Relaxed structures: R-3 Ba2BiSbO6(01-12) on F-43m CdSe(100)

1 cell of Ba2BiSbO6(01-12) on 2 of CdSe(100), with [2-1-10] along [001]; the film is strained by +1.6% and +0.7% in the plane and −0.4% along its normal. The learned potential PET-MAD placed the film on the substrate, for up to three pairs of terminations. DFT then relaxed up to 6 Å on each side of the interface, with the rest of the substrate held and the rest of the film rigid, and the same atoms of each slab alone.

The interface (10 Ba, 5 Bi, 16 Cd, 30 O, 5 Sb and 16 Se atoms), relaxed in r2SCAN+rVV10:
82
Lattice="4.3211 4.3211 0 -4.3211 4.3211 0 0 0 57.6" pbc="T T F"
Cd 4.313 4.314 6.509
Se -1.885 4.318 6.627
Se 1.869 4.32 6.627
Cd 2.156 2.158 8.183
Cd 2.156 6.48 8.186
Se -0.004 2.148 9.734
Se -0.006 6.495 9.734
Cd 0 0 11.251
Cd 0 4.321 11.251
Se -2.16 4.321 12.778
Se 2.16 4.321 12.778
Cd -2.161 2.161 14.306
Cd 2.161 2.161 14.306
Se 0 2.161 15.834
Se 0 6.482 15.834
Cd 0 0 17.362
Cd 0 4.321 17.362
Se -2.16 4.321 18.889
Se 2.16 4.321 18.889
Cd -2.161 2.161 20.417
Cd 2.161 2.161 20.417
Se 0 2.161 21.945
Se 0 6.482 21.945
Cd 0 0 23.472
Cd 0 4.321 23.472
Se 2.156 4.288 24.998
Se -2.154 4.374 24.983
Cd 2.022 6.514 26.428
Cd -1.986 6.483 26.593
Se -0.041 1.948 27.742
Se 0.094 6.597 28.301
Cd 0.257 4.149 29.003
O 1.599 3.307 30.462
Ba 3.614 4.956 30.539
O -0.647 2.917 32.228
Bi -2.893 2.926 32.333
O -3.009 5.287 32.289
Sb 1.386 2.979 32.36
O -0.927 7.347 32.638
O 1.459 5.019 32.682
O 1.16 2.802 34.32
Ba -0.783 5.149 34.314
Ba -0.761 0.824 34.438
O -2.723 3.147 34.45
O 1.188 5.274 36.288
O -0.598 7.493 36.318
Sb -2.925 2.945 36.506
Bi 1.396 2.946 36.506
O -0.932 2.721 36.695
O -2.721 4.938 36.721
O 1.19 7.053 38.477
Ba -0.738 0.758 38.626
Ba -0.755 5.094 38.639
O 1.64 3.12 38.787
O -3.095 5.237 40.541
O -0.56 3.135 40.571
Bi -2.888 2.909 40.758
Sb 1.433 2.908 40.758
O -0.895 7.005 40.947
O 1.637 4.9 40.974
O 1.227 2.695 42.729
Ba -0.718 0.736 42.892
Ba -0.701 5.042 42.878
O -2.644 3.083 43.04
O 1.263 5.2 44.793
O -0.523 7.419 44.823
Sb -2.851 2.871 45.011
Bi 1.47 2.872 45.011
O -0.858 2.647 45.2
O -2.647 4.863 45.226
Ba 3.639 4.976 47.072
O 1.253 6.975 47.051
O 1.653 3.043 47.22
Ba -0.686 4.989 47.213
O -0.557 2.775 48.883
O -2.933 5.136 48.882
Sb 1.489 2.859 49.204
O 1.596 4.896 49.225
Bi 1.47 7.159 49.173
O -0.796 7.255 49.225
Ba -0.561 0.808 50.877
O 1.235 2.608 51.079

The strained slab of R-3 Ba2BiSbO6(01-12) alone (10 Ba, 5 Bi, 30 O and 5 Sb atoms), relaxed in r2SCAN+rVV10:
50
Lattice="4.3211 4.3211 0 -4.3211 4.3211 0 0 0 34.56" pbc="T T F"
O 1.638 3.221 6.98
Ba 3.429 5.021 7.173
O -0.653 2.879 8.834
Sb 1.379 2.957 8.85
O -3.057 5.238 8.813
Bi -2.929 2.976 8.869
O 1.479 5.001 9.174
O -0.886 7.362 9.156
O 1.243 2.765 10.829
Ba -0.772 5.149 10.83
Ba -0.772 0.835 10.976
O -2.729 3.149 10.978
O 1.189 5.273 12.811
O -0.597 7.492 12.84
Sb -2.925 2.944 13.028
Bi 1.396 2.945 13.028
O -0.931 2.72 13.217
O -2.72 4.937 13.243
O 1.19 7.052 14.999
Ba -0.738 0.757 15.148
Ba -0.755 5.093 15.161
O 1.64 3.119 15.309
O -0.56 3.134 17.093
O -3.095 5.236 17.063
Bi -2.888 2.908 17.28
Sb 1.433 2.907 17.28
O 1.638 4.899 17.496
O -0.894 7.004 17.47
O 1.227 2.693 19.251
Ba -0.717 0.735 19.414
Ba -0.701 5.041 19.4
O -2.644 3.082 19.562
O 1.263 5.199 21.316
O -0.523 7.418 21.345
Sb -2.851 2.87 21.533
Bi 1.47 2.871 21.533
O -0.857 2.646 21.722
O -2.646 4.862 21.748
Ba 3.639 4.975 23.594
O 1.254 6.974 23.573
O 1.654 3.042 23.743
Ba -0.686 4.988 23.735
O -0.557 2.773 25.405
O -2.932 5.135 25.405
Sb 1.49 2.858 25.726
O 1.597 4.895 25.747
Bi 1.471 7.158 25.695
O -0.795 7.254 25.747
Ba -0.561 0.807 27.399
O 1.235 2.607 27.602

The interface (10 Ba, 5 Bi, 16 Cd, 30 O, 5 Sb and 16 Se atoms), relaxed in r2SCAN+rVV10:
82
Lattice="4.3211 4.3211 0 -4.3211 4.3211 0 0 0 57.6" pbc="T T F"
Cd 4.313 4.314 6.516
Se -1.885 4.318 6.634
Se 1.869 4.32 6.634
Cd 2.156 2.158 8.19
Cd 2.156 6.48 8.194
Se -0.004 2.148 9.741
Se -0.006 6.495 9.741
Cd 0 0 11.258
Cd 0 4.321 11.258
Se -2.16 4.321 12.786
Se 2.16 4.321 12.786
Cd -2.161 2.161 14.313
Cd 2.161 2.161 14.313
Se 0 2.161 15.841
Se 0 6.482 15.841
Cd 0 0 17.369
Cd 0 4.321 17.369
Se -2.16 4.321 18.896
Se 2.16 4.321 18.896
Cd -2.161 2.161 20.424
Cd 2.161 2.161 20.424
Se 0 2.161 21.952
Se 0 6.482 21.952
Cd 0 0 23.48
Cd 0 4.321 23.48
Se -2.154 4.261 24.99
Se 2.154 4.349 25.005
Cd 2.009 2.12 26.433
Cd -1.987 2.151 26.6
Se -0.047 6.7 27.735
Se 0.088 2.032 28.317
Cd 0.238 4.489 28.984
O 1.56 5.363 30.449
Ba 3.534 3.603 30.552
O -0.754 5.622 32.147
Bi -2.991 5.607 32.318
Sb 1.28 5.519 32.357
O -3.105 3.196 32.496
O 1.361 3.463 32.462
O -1.04 1.139 32.696
Ba -0.911 3.37 34.31
O 0.965 5.409 34.311
O -2.78 5.617 34.444
Ba -0.852 7.672 34.423
O -0.675 1.385 36.308
O -3.21 3.487 36.279
Sb -3.002 5.479 36.496
Bi 1.319 5.479 36.496
O 1.523 3.15 36.711
O -1.009 5.255 36.685
O -3.208 5.265 38.467
Ba -0.816 3.291 38.616
Ba -0.832 7.627 38.629
O 1.562 5.653 38.777
O 1.148 3.45 40.531
O -0.638 5.668 40.561
Bi -2.965 5.442 40.748
Sb 1.356 5.442 40.748
O 3.349 5.218 40.938
O -2.761 3.113 40.964
O 1.15 5.228 42.719
Ba -0.795 3.269 42.882
Ba -0.778 7.575 42.868
O -2.721 5.616 43.03
O -0.6 1.31 44.813
O -3.135 3.412 44.784
Sb -2.928 5.404 45.001
Bi 1.393 5.405 45.001
O 1.597 3.076 45.216
O -0.935 5.181 45.19
O -3.157 5.237 47.039
Ba -0.741 7.538 47.07
Ba -0.723 3.195 47.188
O 1.689 5.508 47.214
O -0.605 5.46 48.82
O 1.475 3.329 48.944
O -2.978 3.097 49.116
Bi -2.926 5.334 49.163
Sb 1.433 5.339 49.19
O -0.849 0.871 49.282
Ba -0.657 7.296 50.875
O 1.127 5.413 51.073

The strained slab of R-3 Ba2BiSbO6(01-12) alone (10 Ba, 5 Bi, 30 O and 5 Sb atoms), relaxed in r2SCAN+rVV10:
50
Lattice="4.3211 4.3211 0 -4.3211 4.3211 0 0 0 34.56" pbc="T T F"
O 1.597 5.445 6.979
Ba 3.374 3.566 7.171
O -0.761 5.698 8.757
O 1.361 3.463 8.944
Sb 1.277 5.541 8.855
Bi -3.016 5.556 8.867
O -3.091 3.232 9.074
O -1.001 1.099 9.22
Ba -0.89 3.364 10.841
O 1.03 5.39 10.827
O -2.795 5.626 10.979
Ba -0.869 7.66 10.97
O -0.677 1.382 12.84
O -3.212 3.484 12.81
Sb -3.004 5.476 13.027
Bi 1.317 5.477 13.028
O 1.521 3.147 13.243
O -1.011 5.252 13.217
O -3.21 5.262 14.998
Ba -0.818 3.288 15.147
Ba -0.834 7.624 15.161
O 1.561 5.65 15.309
O 1.147 3.447 17.063
O -0.64 5.666 17.092
Bi -2.967 5.439 17.28
Sb 1.354 5.439 17.28
O -2.763 3.11 17.495
O 3.347 5.215 17.469
O 1.148 5.225 19.251
Ba -0.797 3.266 19.414
Ba -0.78 7.572 19.4
O -2.723 5.613 19.561
O -0.602 1.307 21.345
O -3.137 3.409 21.315
Sb -2.93 5.402 21.532
Bi 1.391 5.402 21.533
O 1.595 3.073 21.748
O -0.936 5.178 21.722
O -3.159 5.234 23.571
Ba -0.743 7.535 23.602
Ba -0.725 3.192 23.72
O 1.687 5.505 23.745
O -0.607 5.457 25.352
O 1.474 3.327 25.475
O -2.98 3.094 25.648
Bi -2.928 5.331 25.695
Sb 1.431 5.336 25.721
O -0.851 0.868 25.813
Ba -0.659 7.294 27.406
O 1.125 5.41 27.605

The interface (10 Ba, 5 Bi, 16 Cd, 30 O, 5 Sb and 16 Se atoms), relaxed in r2SCAN+rVV10:
82
Lattice="4.3211 4.3211 0 -4.3211 4.3211 0 0 0 60.48" pbc="T T F"
Se 2.143 4.314 7.225
Cd 2.156 2.676 9.109
Cd 2.163 5.965 9.098
Se -0.008 2.163 10.562
Se -0.001 6.483 10.555
Cd -4.298 4.322 12.102
Cd -0.021 4.327 12.105
Se -2.16 4.321 13.623
Se 2.16 4.321 13.623
Cd -2.161 2.161 15.151
Cd 2.161 2.161 15.151
Se 0 2.161 16.678
Se 0 6.482 16.678
Cd 0 0 18.206
Cd 0 4.321 18.206
Se -2.16 4.321 19.734
Se 2.16 4.321 19.734
Cd -2.161 2.161 21.262
Cd 2.161 2.161 21.262
Se 0 2.161 22.789
Se 0 6.482 22.789
Cd 0 0 24.317
Cd 0 4.321 24.317
Se -2.16 4.321 25.845
Se 2.16 4.321 25.845
Cd -2.098 2.135 27.377
Cd 2.074 2.183 27.389
Se -0.017 6.206 28.855
Se -0.039 2.461 28.958
Cd -3.859 4.329 29.34
Se -2.363 4.274 31.445
Cd 0.033 5.281 31.444
O 1.685 4.532 32.485
Ba -0.517 1.901 32.651
O 1.476 2.267 34.418
O -0.432 4.238 34.368
Bi -2.665 4.244 34.499
Sb 1.579 4.264 34.475
O 3.573 4.303 34.633
O 1.679 6.28 34.734
O 1.418 4.101 36.452
Ba -0.559 6.456 36.484
Ba -0.551 2.115 36.595
O -2.496 4.444 36.669
O 3.946 4.471 38.487
O 1.412 6.573 38.457
Sb -2.702 4.244 38.674
Bi 1.619 4.245 38.674
O 1.823 1.915 38.89
O -0.709 4.02 38.864
O -2.908 4.031 40.645
Ba -0.515 2.057 40.794
Ba -0.532 6.393 40.808
O 1.863 4.419 40.956
O 1.449 2.215 42.71
O -0.338 4.434 42.739
Bi -2.665 4.208 42.927
Sb 1.656 4.207 42.927
O 3.649 3.983 43.116
O 1.86 6.199 43.142
O 1.45 3.994 44.898
Ba -0.478 6.341 45.047
Ba -0.495 2.035 45.06
O -2.421 4.381 45.208
O 4.021 4.397 46.992
O 1.486 6.499 46.962
Sb -2.628 4.17 47.179
Bi 1.693 4.171 47.179
O -0.635 3.946 47.369
O -2.424 6.162 47.395
Ba -0.459 1.954 49.241
O -2.845 3.953 49.22
O 1.876 4.342 49.389
Ba -0.463 6.288 49.382
O 1.611 2.114 51.051
O -0.334 4.074 51.051
Bi -2.628 4.137 51.342
Sb 1.712 4.158 51.372
O 3.748 4.232 51.393
O 1.819 6.195 51.394
Ba -0.338 2.107 53.045
O 1.458 3.907 53.248
